Relaxed structures from a DFT study of atomic O adsorbed on hydroxylated rutile SnO2(110), with 4.7 terminal OH and 4.7 bridging OH per nm²

They can include metastable forms and reference structures, such as a clean host or a free molecule. Learned potentials proposed many of the starting structures, and made any amorphous part.

A slab (H24O109Sn48), relaxed in r2SCAN+rVV10 with the first 90 atoms held:
181
Lattice="11.7086 0 0 4.0184 10.9974 0 0 0 32" pbc="T T F"
H 0.828 0.143 5.003
H 3.453 1.976 5.006
H 6.062 3.806 5
H 8.692 5.643 5.003
H 11.317 7.475 5.007
H 13.927 9.304 5.001
O 2.922 1.295 5.444
O 5.537 3.125 5.444
O 8.164 4.962 5.444
O 10.786 6.794 5.445
O 13.402 8.622 5.445
O 4.319 10.459 5.444
H 6.565 1.755 5.693
H 9.187 3.588 5.692
H 11.807 5.422 5.694
H 2.718 7.256 5.695
H 5.341 9.089 5.694
H 7.963 10.921 5.693
O 7.095 1.01 6.107
O 9.716 2.843 6.107
O 12.337 4.676 6.109
O 3.249 6.51 6.108
O 5.871 8.343 6.108
O 8.492 10.176 6.108
O 9.669 0.12 7.24
O 12.29 1.953 7.241
O 3.202 3.786 7.242
O 5.824 5.619 7.24
O 8.445 7.452 7.241
O 11.066 9.284 7.242
Sn 2.659 1.777 7.392
Sn 5.279 3.61 7.392
Sn 7.901 5.443 7.391
Sn 10.522 7.275 7.392
Sn 13.143 9.109 7.392
Sn 4.056 10.942 7.392
Sn 8.5 1.793 7.465
Sn 11.122 3.626 7.466
Sn 2.034 5.459 7.466
Sn 4.655 7.292 7.465
Sn 7.277 9.125 7.465
Sn 9.898 10.958 7.466
O 4.719 1.633 7.638
O 7.339 3.466 7.635
O 9.961 5.299 7.638
O 12.582 7.132 7.638
O 3.494 8.965 7.635
O 6.116 10.798 7.637
O 7.262 0.776 8.745
O 9.883 2.609 8.745
O 12.504 4.442 8.746
O 3.417 6.274 8.745
O 6.038 8.107 8.745
O 8.659 9.94 8.746
O 11.658 0.071 9.449
O 2.571 1.904 9.449
O 5.192 3.738 9.449
O 7.813 5.571 9.449
O 10.434 7.403 9.45
O 13.056 9.236 9.45
Sn 1.314 0.911 10.747
O 5.114 1.058 10.712
Sn 3.936 2.744 10.747
O 7.735 2.891 10.712
Sn 6.556 4.577 10.747
O 10.356 4.724 10.713
Sn 9.178 6.41 10.747
O 12.977 6.557 10.713
Sn 11.799 8.243 10.747
O 3.89 8.39 10.713
Sn 14.42 10.076 10.748
O 6.511 10.223 10.714
Sn 7.173 0.904 10.802
Sn 9.794 2.737 10.802
Sn 12.415 4.57 10.802
Sn 3.328 6.403 10.802
Sn 5.949 8.236 10.802
Sn 8.57 10.069 10.803
O 9.226 0.759 10.857
O 11.847 2.592 10.857
O 2.76 4.425 10.857
O 5.381 6.258 10.858
O 8.002 8.091 10.858
O 10.623 9.924 10.857
O 2.657 1.782 12.054
O 5.278 3.615 12.054
O 7.899 5.448 12.054
O 10.52 7.28 12.055
O 13.141 9.114 12.055
O 4.054 10.947 12.054
O 7.128 0.97 12.847
O 9.744 2.797 12.841
O 12.362 4.643 12.838
O 3.276 6.476 12.84
O 5.907 8.315 12.849
O 8.524 10.131 12.852
O 12.263 1.99 14.049
O 3.178 3.833 14.033
O 5.798 5.663 14.033
Sn 11.697 0.012 14.108
O 9.643 0.155 14.076
Sn 2.609 1.853 14.093
Sn 5.23 3.684 14.096
Sn 11.086 3.676 14.137
Sn 7.851 5.513 14.095
Sn 13.707 5.509 14.138
Sn 4.629 7.344 14.13
Sn 10.47 7.352 14.102
O 8.413 7.495 14.058
Sn 13.096 9.179 14.138
O 11.051 9.327 14.072
Sn 5.846 0.013 14.154
O 4.668 1.699 14.185
Sn 8.466 1.843 14.159
O 7.286 3.529 14.179
O 9.909 5.367 14.181
O 12.533 7.196 14.196
O 3.441 9.023 14.2
Sn 7.242 9.178 14.175
O 6.067 10.862 14.187
O 7.208 0.847 15.446
O 9.826 2.715 15.43
O 12.461 4.5 15.426
O 3.375 6.357 15.423
O 5.95 8.19 15.467
O 8.615 10.016 15.455
O 2.544 1.983 16.143
O 7.738 5.638 16.147
O 11.64 0.104 16.169
O 5.135 3.825 16.151
O 10.38 7.462 16.158
O 13.041 9.267 16.252
O 7.669 2.965 17.246
O 12.937 6.568 17.218
O 6.473 10.28 17.247
O 5.09 1.111 17.266
O 10.32 4.798 17.258
Sn 1.315 0.972 17.419
Sn 3.931 2.776 17.432
Sn 6.513 4.62 17.443
Sn 3.274 6.444 17.448
Sn 9.116 6.445 17.419
O 3.802 8.422 17.441
O 9.223 0.88 17.541
Sn 7.155 0.965 17.508
Sn 9.737 2.845 17.49
Sn 12.377 4.614 17.478
Sn 11.741 8.246 17.47
Sn 5.892 8.317 17.53
Sn 8.534 10.132 17.516
Sn 14.41 10.18 17.507
O 11.827 2.635 17.625
O 2.758 4.451 17.636
O 7.966 8.125 17.626
O 5.33 6.297 17.697
O 10.608 9.956 17.666
O 0.151 0.013 18.814
O 2.719 1.75 18.786
O 5.312 3.566 18.804
O 7.91 5.4 18.79
O 10.452 7.194 18.797
O 12.882 8.441 19.149
H 3.242 0.995 19.198
H 5.851 2.822 19.211
H 8.448 4.653 19.201
O 13.371 9.806 19.199
H 10.979 6.494 19.252
H 4.657 10.283 19.275
O 6.918 1.484 19.448
O 9.476 3.312 19.443
O 12.224 5.082 19.45
O 2.858 6.63 19.548
H 13.921 7.448 19.514
O 5.768 8.823 19.485
O 8.237 10.609 19.455
H 2.242 5.896 19.777
H 6.495 0.771 19.946
H 8.947 2.623 19.87
H 11.766 4.382 19.936
H 7.654 9.943 19.853
H 5.398 8.117 20.027

A slab (H24O109Sn48), relaxed in r2SCAN+rVV10 with the first 90 atoms held:
181
Lattice="11.7086 0 0 4.0184 10.9974 0 0 0 32" pbc="T T F"
H 0.828 0.143 5.003
H 3.453 1.976 5.006
H 6.062 3.806 5
H 8.692 5.643 5.003
H 11.317 7.475 5.007
H 13.927 9.304 5.001
O 2.922 1.295 5.444
O 5.537 3.125 5.444
O 8.164 4.962 5.444
O 10.786 6.794 5.445
O 13.402 8.622 5.445
O 4.319 10.459 5.444
H 6.565 1.755 5.693
H 9.187 3.588 5.692
H 11.807 5.422 5.694
H 2.718 7.256 5.695
H 5.341 9.089 5.694
H 7.963 10.921 5.693
O 7.095 1.01 6.107
O 9.716 2.843 6.107
O 12.337 4.676 6.109
O 3.249 6.51 6.108
O 5.871 8.343 6.108
O 8.492 10.176 6.108
O 9.669 0.12 7.24
O 12.29 1.953 7.241
O 3.202 3.786 7.242
O 5.824 5.619 7.24
O 8.445 7.452 7.241
O 11.066 9.284 7.242
Sn 2.659 1.777 7.392
Sn 5.279 3.61 7.392
Sn 7.901 5.443 7.391
Sn 10.522 7.275 7.392
Sn 13.143 9.109 7.392
Sn 4.056 10.942 7.392
Sn 8.5 1.793 7.465
Sn 11.122 3.626 7.466
Sn 2.034 5.459 7.466
Sn 4.655 7.292 7.465
Sn 7.277 9.125 7.465
Sn 9.898 10.958 7.466
O 4.719 1.633 7.638
O 7.339 3.466 7.635
O 9.961 5.299 7.638
O 12.582 7.132 7.638
O 3.494 8.965 7.635
O 6.116 10.798 7.637
O 7.262 0.776 8.745
O 9.883 2.609 8.745
O 12.504 4.442 8.746
O 3.417 6.274 8.745
O 6.038 8.107 8.745
O 8.659 9.94 8.746
O 11.658 0.071 9.449
O 2.571 1.904 9.449
O 5.192 3.738 9.449
O 7.813 5.571 9.449
O 10.434 7.403 9.45
O 13.056 9.236 9.45
Sn 1.314 0.911 10.747
O 5.114 1.058 10.712
Sn 3.936 2.744 10.747
O 7.735 2.891 10.712
Sn 6.556 4.577 10.747
O 10.356 4.724 10.713
Sn 9.178 6.41 10.747
O 12.977 6.557 10.713
Sn 11.799 8.243 10.747
O 3.89 8.39 10.713
Sn 14.42 10.076 10.748
O 6.511 10.223 10.714
Sn 7.173 0.904 10.802
Sn 9.794 2.737 10.802
Sn 12.415 4.57 10.802
Sn 3.328 6.403 10.802
Sn 5.949 8.236 10.802
Sn 8.57 10.069 10.803
O 9.226 0.759 10.857
O 11.847 2.592 10.857
O 2.76 4.425 10.857
O 5.381 6.258 10.858
O 8.002 8.091 10.858
O 10.623 9.924 10.857
O 2.657 1.782 12.054
O 5.278 3.615 12.054
O 7.899 5.448 12.054
O 10.52 7.28 12.055
O 13.141 9.114 12.055
O 4.054 10.947 12.054
O 7.119 0.982 12.838
O 9.744 2.817 12.84
O 12.373 4.639 12.842
O 3.281 6.472 12.847
O 8.509 10.14 12.847
O 5.901 8.302 12.851
O 9.639 0.167 14.027
O 12.264 1.998 14.047
O 11.036 9.333 14.033
Sn 5.839 0.01 14.132
Sn 11.691 0.021 14.096
Sn 2.609 1.852 14.104
Sn 8.47 1.85 14.132
Sn 5.231 3.685 14.137
Sn 11.086 3.682 14.148
O 3.184 3.831 14.078
Sn 7.847 5.522 14.105
O 5.793 5.658 14.068
Sn 10.472 7.352 14.094
O 8.416 7.501 14.052
Sn 13.091 9.187 14.097
O 4.671 1.702 14.198
O 7.286 3.532 14.201
O 9.903 5.367 14.181
Sn 13.709 5.515 14.155
O 12.53 7.203 14.183
Sn 4.619 7.348 14.159
O 3.44 9.033 14.185
Sn 7.237 9.178 14.164
O 6.059 10.863 14.192
O 7.211 0.849 15.417
O 9.832 2.67 15.437
O 12.431 4.535 15.429
O 3.366 6.355 15.447
O 5.984 8.187 15.46
O 8.603 10.042 15.454
O 10.388 7.502 16.143
O 11.584 0.131 16.151
O 2.528 1.942 16.161
O 7.769 5.648 16.165
O 12.995 9.334 16.151
O 5.172 3.784 16.253
O 10.289 4.788 17.224
O 12.919 6.643 17.248
O 5.083 1.151 17.317
O 7.723 2.924 17.271
O 3.835 8.437 17.258
O 6.462 10.281 17.293
Sn 1.25 0.942 17.423
Sn 7.136 0.969 17.439
Sn 9.165 6.487 17.42
Sn 11.772 8.304 17.434
Sn 14.383 10.103 17.445
Sn 3.838 2.798 17.483
Sn 9.762 2.801 17.497
O 2.652 4.483 17.549
Sn 6.572 4.642 17.489
Sn 12.331 4.668 17.486
Sn 3.276 6.454 17.508
Sn 5.898 8.3 17.523
Sn 8.516 10.162 17.51
O 11.815 2.635 17.613
O 10.606 9.986 17.644
O 9.188 0.787 17.696
O 5.358 6.293 17.666
O 7.984 8.156 17.659
O 2.556 1.72 18.806
O 8.01 5.49 18.804
O 10.563 7.265 18.786
O 13.17 9.068 18.804
O 4.061 10.891 18.794
O 4.551 3.574 19.21
O 6.002 3.64 19.176
H 11.092 6.509 19.195
H 13.693 8.31 19.21
H 4.597 10.147 19.208
H 3.099 1.039 19.271
H 8.511 4.761 19.255
O 12.054 5.134 19.436
O 3.02 6.956 19.45
O 6.782 1.274 19.533
H 6.446 2.261 19.515
O 9.582 3.317 19.45
O 5.609 8.778 19.465
O 8.387 10.665 19.474
H 6.011 0.709 19.771
H 11.484 4.463 19.841
H 2.566 6.248 19.928
H 5.068 8.094 19.885
H 9.274 2.593 20.007
H 8.002 9.956 20.005
